Relaxed structures from a DFT study of CH3C(O)NCH adsorbed on Ru(10-15)

They can include metastable forms and reference structures, such as a clean host or a free molecule. Learned potentials proposed many of the starting structures, and made any amorphous part.

A slab (C3H4NORu80), relaxed in rev-vdW-DF2 with the first 40 atoms held:
89
Lattice="12.5651 0 0 -1.1695 10.7792 0 0 0 25" pbc="T T F"
Ru 6.883 0.747 6
Ru 6.591 3.442 6
Ru 6.299 6.136 6
Ru 6.006 8.831 6
Ru 0.308 0.034 6.134
Ru 0.016 2.728 6.134
Ru -0.276 5.423 6.134
Ru -0.569 8.118 6.134
Ru 4.544 1.856 6.803
Ru 4.252 4.551 6.803
Ru 3.96 7.246 6.803
Ru 3.667 9.941 6.803
Ru 10.535 1.143 6.937
Ru 10.242 3.838 6.937
Ru 9.95 6.533 6.937
Ru 9.657 9.227 6.937
Ru 2.498 0.271 7.607
Ru 2.205 2.966 7.607
Ru 1.913 5.661 7.607
Ru 1.621 8.355 7.607
Ru 8.196 2.252 7.741
Ru 7.903 4.947 7.741
Ru 7.611 7.642 7.741
Ru 7.318 10.337 7.741
Ru 0.159 1.381 8.411
Ru -0.134 4.075 8.411
Ru -0.426 6.77 8.411
Ru -0.718 9.465 8.411
Ru 6.149 0.667 8.544
Ru 5.857 3.362 8.544
Ru 5.564 6.057 8.544
Ru 5.272 8.752 8.544
Ru 10.385 2.49 9.214
Ru 10.092 5.185 9.214
Ru 9.8 7.88 9.214
Ru 9.508 10.574 9.214
Ru 3.81 1.777 9.348
Ru 3.518 4.471 9.348
Ru 3.225 7.166 9.348
Ru 2.933 9.861 9.348
Ru 8.351 0.901 10.023
Ru 8.049 3.608 10.005
Ru 7.769 6.294 10.019
Ru 7.465 8.988 10.007
Ru 1.765 0.192 10.113
Ru 1.47 2.887 10.115
Ru 1.178 5.583 10.121
Ru 0.89 8.274 10.113
Ru 6.001 2.008 10.809
Ru 5.701 4.718 10.794
Ru 5.419 7.406 10.8
Ru 5.119 10.103 10.813
Ru 11.967 1.288 10.94
Ru 11.682 3.99 10.93
Ru 11.092 9.372 10.935
Ru 11.39 6.679 10.951
Ru 3.931 0.418 11.634
Ru 3.329 5.816 11.644
Ru 3.054 8.52 11.644
Ru 9.591 2.405 11.748
Ru 3.622 3.113 11.651
Ru 9.039 7.806 11.744
Ru 8.767 10.468 11.718
Ru 9.31 5.097 11.834
Ru 1.566 1.535 12.336
Ru 1.29 4.217 12.339
Ru 1.034 6.955 12.33
Ru 0.693 9.614 12.325
Ru 7.591 0.821 12.523
Ru 7.196 3.548 12.46
Ru 6.945 6.226 12.481
Ru 6.664 8.893 12.473
Ru 11.897 2.643 13.092
Ru 11.584 5.309 13.09
Ru 11.327 8.045 13.09
Ru 11.031 10.71 13.088
Ru 5.276 1.945 13.235
Ru 4.993 4.641 13.227
Ru 4.716 7.336 13.23
Ru 4.419 10.015 13.244
N 9.808 2.955 13.753
C 9.859 4.398 13.793
O 8.506 1.201 14.476
H 9.393 4.83 14.695
C 9.227 2.193 14.753
C 9.411 2.593 16.186
H 10.348 3.143 16.341
H 8.569 3.241 16.486
H 9.381 1.697 16.816

A slab (C3H4NORu80), relaxed in rev-vdW-DF2 with the first 40 atoms held:
89
Lattice="12.5651 0 0 -1.1695 10.7792 0 0 0 25" pbc="T T F"
Ru 6.883 0.747 6
Ru 6.591 3.442 6
Ru 6.299 6.136 6
Ru 6.006 8.831 6
Ru 0.308 0.034 6.134
Ru 0.016 2.728 6.134
Ru -0.276 5.423 6.134
Ru -0.569 8.118 6.134
Ru 4.544 1.856 6.803
Ru 4.252 4.551 6.803
Ru 3.96 7.246 6.803
Ru 3.667 9.941 6.803
Ru 10.535 1.143 6.937
Ru 10.242 3.838 6.937
Ru 9.95 6.533 6.937
Ru 9.657 9.227 6.937
Ru 2.498 0.271 7.607
Ru 2.205 2.966 7.607
Ru 1.913 5.661 7.607
Ru 1.621 8.355 7.607
Ru 8.196 2.252 7.741
Ru 7.903 4.947 7.741
Ru 7.611 7.642 7.741
Ru 7.318 10.337 7.741
Ru 0.159 1.381 8.411
Ru -0.134 4.075 8.411
Ru -0.426 6.77 8.411
Ru -0.718 9.465 8.411
Ru 6.149 0.667 8.544
Ru 5.857 3.362 8.544
Ru 5.564 6.057 8.544
Ru 5.272 8.752 8.544
Ru 10.385 2.49 9.214
Ru 10.092 5.185 9.214
Ru 9.8 7.88 9.214
Ru 9.508 10.574 9.214
Ru 3.81 1.777 9.348
Ru 3.518 4.471 9.348
Ru 3.225 7.166 9.348
Ru 2.933 9.861 9.348
Ru 8.348 0.906 10.006
Ru 8.057 3.604 10.011
Ru 7.76 6.297 10.021
Ru 7.466 8.986 10.023
Ru 1.767 0.194 10.121
Ru 1.477 2.884 10.121
Ru 1.188 5.569 10.103
Ru 0.893 8.29 10.103
Ru 6.007 2.017 10.79
Ru 5.711 4.71 10.794
Ru 5.402 7.403 10.807
Ru 5.125 10.1 10.793
Ru 11.963 1.297 10.94
Ru 11.664 3.99 10.919
Ru 11.366 6.688 10.936
Ru 11.078 9.385 10.92
Ru 3.916 0.424 11.647
Ru 3.625 3.121 11.647
Ru 3.348 5.812 11.624
Ru 3.056 8.514 11.624
Ru 9.633 2.41 11.739
Ru 9.351 5.1 11.742
Ru 8.756 10.496 11.736
Ru 9.044 7.797 11.751
Ru 1.557 1.531 12.333
Ru 1.298 4.206 12.31
Ru 1.033 6.929 12.288
Ru 0.709 9.643 12.31
Ru 7.547 0.816 12.47
Ru 7.254 3.516 12.473
Ru 6.938 6.221 12.488
Ru 6.649 8.892 12.483
Ru 11.874 2.68 13.081
Ru 11.005 10.709 13.081
Ru 5.316 1.939 13.217
Ru 5.033 4.608 13.225
Ru 11.607 5.376 13.16
Ru 11.319 8.02 13.161
Ru 4.441 10.055 13.224
Ru 4.657 7.32 13.302
N 1.156 6.942 14.34
C -0.222 6.793 14.549
O 3.38 7.185 14.876
C 2.144 7.049 15.222
H -0.587 6.759 15.593
C 1.842 7.013 16.695
H 1.35 6.066 16.965
H 1.16 7.832 16.969
H 2.773 7.112 17.262

A slab (C3H4NORu80), relaxed in rev-vdW-DF2 with the first 40 atoms held:
89
Lattice="12.5651 0 0 -1.1695 10.7792 0 0 0 25" pbc="T T F"
Ru 6.883 0.747 6
Ru 6.591 3.442 6
Ru 6.299 6.136 6
Ru 6.006 8.831 6
Ru 0.308 0.034 6.134
Ru 0.016 2.728 6.134
Ru -0.276 5.423 6.134
Ru -0.569 8.118 6.134
Ru 4.544 1.856 6.803
Ru 4.252 4.551 6.803
Ru 3.96 7.246 6.803
Ru 3.667 9.941 6.803
Ru 10.535 1.143 6.937
Ru 10.242 3.838 6.937
Ru 9.95 6.533 6.937
Ru 9.657 9.227 6.937
Ru 2.498 0.271 7.607
Ru 2.205 2.966 7.607
Ru 1.913 5.661 7.607
Ru 1.621 8.355 7.607
Ru 8.196 2.252 7.741
Ru 7.903 4.947 7.741
Ru 7.611 7.642 7.741
Ru 7.318 10.337 7.741
Ru 0.159 1.381 8.411
Ru -0.134 4.075 8.411
Ru -0.426 6.77 8.411
Ru -0.718 9.465 8.411
Ru 6.149 0.667 8.544
Ru 5.857 3.362 8.544
Ru 5.564 6.057 8.544
Ru 5.272 8.752 8.544
Ru 10.385 2.49 9.214
Ru 10.092 5.185 9.214
Ru 9.8 7.88 9.214
Ru 9.508 10.574 9.214
Ru 3.81 1.777 9.348
Ru 3.518 4.471 9.348
Ru 3.225 7.166 9.348
Ru 2.933 9.861 9.348
Ru 8.359 0.895 10.021
Ru 8.05 3.591 10.006
Ru 7.762 6.293 10.013
Ru 7.472 8.992 10.018
Ru 1.772 0.207 10.111
Ru 1.459 2.895 10.125
Ru 1.186 5.577 10.113
Ru 0.887 8.277 10.116
Ru 6.003 2.015 10.798
Ru 5.705 4.708 10.796
Ru 5.411 7.405 10.797
Ru 5.125 10.099 10.794
Ru 11.399 6.676 10.928
Ru 11.1 9.407 10.919
Ru 11.965 1.289 10.959
Ru 11.671 4.009 10.96
Ru 3.93 0.433 11.645
Ru 3.631 3.121 11.633
Ru 3.343 5.805 11.646
Ru 3.04 8.509 11.638
Ru 9.629 2.409 11.739
Ru 9.317 5.082 11.712
Ru 9.031 7.769 11.755
Ru 8.728 10.447 11.877
Ru 1.611 1.564 12.331
Ru 1.247 4.25 12.346
Ru 1.032 6.893 12.326
Ru 0.74 9.668 12.323
Ru 7.528 0.826 12.481
Ru 7.254 3.512 12.471
Ru 6.931 6.188 12.47
Ru 6.629 8.904 12.479
Ru 11.472 8.097 13.011
Ru 11.909 2.644 13.099
Ru 10.978 10.718 13.108
Ru 5.308 1.939 13.233
Ru 5.016 4.628 13.232
Ru 11.475 5.407 13.153
Ru 4.711 7.32 13.23
Ru 4.418 10.022 13.228
N 9.606 8.255 13.834
C 9.275 9.652 13.818
O 10.112 6.212 14.731
H 8.772 10.011 14.731
C 9.421 7.276 14.79
H 7.515 7.928 15.508
C 8.448 7.495 15.901
H 8.242 6.547 16.409
H 8.872 8.208 16.628

A slab (C3H4NORu80), relaxed in rev-vdW-DF2 with the first 40 atoms held:
89
Lattice="12.5651 0 0 -1.1695 10.7792 0 0 0 25" pbc="T T F"
Ru 6.883 0.747 6
Ru 6.591 3.442 6
Ru 6.299 6.136 6
Ru 6.006 8.831 6
Ru 0.308 0.034 6.134
Ru 0.016 2.728 6.134
Ru -0.276 5.423 6.134
Ru -0.569 8.118 6.134
Ru 4.544 1.856 6.803
Ru 4.252 4.551 6.803
Ru 3.96 7.246 6.803
Ru 3.667 9.941 6.803
Ru 10.535 1.143 6.937
Ru 10.242 3.838 6.937
Ru 9.95 6.533 6.937
Ru 9.657 9.227 6.937
Ru 2.498 0.271 7.607
Ru 2.205 2.966 7.607
Ru 1.913 5.661 7.607
Ru 1.621 8.355 7.607
Ru 8.196 2.252 7.741
Ru 7.903 4.947 7.741
Ru 7.611 7.642 7.741
Ru 7.318 10.337 7.741
Ru 0.159 1.381 8.411
Ru -0.134 4.075 8.411
Ru -0.426 6.77 8.411
Ru -0.718 9.465 8.411
Ru 6.149 0.667 8.544
Ru 5.857 3.362 8.544
Ru 5.564 6.057 8.544
Ru 5.272 8.752 8.544
Ru 10.385 2.49 9.214
Ru 10.092 5.185 9.214
Ru 9.8 7.88 9.214
Ru 9.508 10.574 9.214
Ru 3.81 1.777 9.348
Ru 3.518 4.471 9.348
Ru 3.225 7.166 9.348
Ru 2.933 9.861 9.348
Ru 8.349 0.911 10.003
Ru 8.052 3.599 10.018
Ru 7.762 6.293 10.006
Ru 7.47 8.99 10.007
Ru 1.769 0.18 10.108
Ru 1.478 2.883 10.095
Ru 1.189 5.582 10.125
Ru 0.891 8.277 10.115
Ru 5.992 2.002 10.816
Ru 5.697 4.712 10.8
Ru 5.416 7.404 10.795
Ru 5.13 10.105 10.796
Ru 11.96 1.29 10.928
Ru 11.668 3.998 10.937
Ru 11.379 6.688 10.936
Ru 11.089 9.38 10.931
Ru 3.913 0.417 11.64
Ru 3.337 5.833 11.638
Ru 3.048 8.521 11.649
Ru 3.654 3.142 11.68
Ru 9.33 5.106 11.743
Ru 9.047 7.799 11.739
Ru 8.749 10.49 11.748
Ru 9.623 2.41 11.754
Ru 1.555 1.556 12.315
Ru 1.274 4.239 12.303
Ru 0.989 6.935 12.322
Ru 0.696 9.61 12.32
Ru 7.607 0.799 12.467
Ru 7.261 3.494 12.484
Ru 6.961 6.215 12.471
Ru 6.67 8.901 12.472
Ru 11.838 2.634 13.11
Ru 11.58 5.383 13.082
Ru 11.306 8.043 13.083
Ru 10.991 10.687 13.079
Ru 4.736 7.348 13.229
Ru 4.448 10.044 13.227
Ru 5.281 1.922 13.278
Ru 5.078 4.67 13.272
C 3.566 2.969 13.823
N 2.224 2.554 14.036
H 3.778 3.866 14.531
O 0.167 2.661 15.014
C 1.436 2.848 15.089
H 2.202 4.484 16.231
C 2.008 3.405 16.356
H 2.957 2.918 16.618
H 1.28 3.281 17.165

A slab (C3H4NORu80), relaxed in rev-vdW-DF2 with the first 40 atoms held:
89
Lattice="12.5651 0 0 -1.1695 10.7792 0 0 0 25" pbc="T T F"
Ru 6.883 0.747 6
Ru 6.591 3.442 6
Ru 6.299 6.136 6
Ru 6.006 8.831 6
Ru 0.308 0.034 6.134
Ru 0.016 2.728 6.134
Ru -0.276 5.423 6.134
Ru -0.569 8.118 6.134
Ru 4.544 1.856 6.803
Ru 4.252 4.551 6.803
Ru 3.96 7.246 6.803
Ru 3.667 9.941 6.803
Ru 10.535 1.143 6.937
Ru 10.242 3.838 6.937
Ru 9.95 6.533 6.937
Ru 9.657 9.227 6.937
Ru 2.498 0.271 7.607
Ru 2.205 2.966 7.607
Ru 1.913 5.661 7.607
Ru 1.621 8.355 7.607
Ru 8.196 2.252 7.741
Ru 7.903 4.947 7.741
Ru 7.611 7.642 7.741
Ru 7.318 10.337 7.741
Ru 0.159 1.381 8.411
Ru -0.134 4.075 8.411
Ru -0.426 6.77 8.411
Ru -0.718 9.465 8.411
Ru 6.149 0.667 8.544
Ru 5.857 3.362 8.544
Ru 5.564 6.057 8.544
Ru 5.272 8.752 8.544
Ru 10.385 2.49 9.214
Ru 10.092 5.185 9.214
Ru 9.8 7.88 9.214
Ru 9.508 10.574 9.214
Ru 3.81 1.777 9.348
Ru 3.518 4.471 9.348
Ru 3.225 7.166 9.348
Ru 2.933 9.861 9.348
Ru 8.343 0.909 10.007
Ru 8.065 3.602 10.028
Ru 7.762 6.295 10.008
Ru 7.464 8.998 10.009
Ru 1.77 0.188 10.115
Ru 1.473 2.887 10.111
Ru 1.185 5.58 10.114
Ru 0.885 8.281 10.112
Ru 5.995 2.014 10.806
Ru 5.707 4.708 10.799
Ru 5.411 7.412 10.796
Ru 5.129 10.101 10.795
Ru 11.97 1.287 10.938
Ru 11.677 3.977 10.935
Ru 11.384 6.681 10.94
Ru 11.093 9.373 10.942
Ru 3.925 0.435 11.648
Ru 3.642 3.116 11.63
Ru 3.341 5.812 11.647
Ru 3.04 8.51 11.644
Ru 9.649 2.39 11.725
Ru 9.025 7.815 11.714
Ru 8.747 10.497 11.739
Ru 9.301 5.125 11.78
Ru 1.571 1.53 12.325
Ru 1.295 4.228 12.336
Ru 0.998 6.923 12.317
Ru 0.727 9.639 12.322
Ru 7.539 0.809 12.469
Ru 7.278 3.516 12.508
Ru 6.922 6.256 12.459
Ru 6.669 8.915 12.472
Ru 11.919 2.63 13.081
Ru 11.684 5.327 13.134
Ru 11.255 7.976 13.123
Ru 11.024 10.721 13.082
Ru 5.291 1.926 13.24
Ru 4.989 4.65 13.231
Ru 4.713 7.339 13.229
Ru 4.431 10.031 13.227
N 9.475 5.518 13.885
C 10.322 6.577 14.256
O 8.081 3.783 14.446
C 8.889 4.687 14.808
H 10.334 6.803 15.336
C 9.168 4.833 16.274
H 10.249 4.842 16.476
H 8.746 5.778 16.653
H 8.699 3.999 16.805
